Relaxed crystal structures

ThOs (Pm-3m), relaxed in r2SCAN:
{"group": "Pm-3m", "cell": {"a": 3.564}, "sites": [["Os", "1a", 0, 0, 0], ["Th", "1b", 0.5, 0.5, 0.5]]}
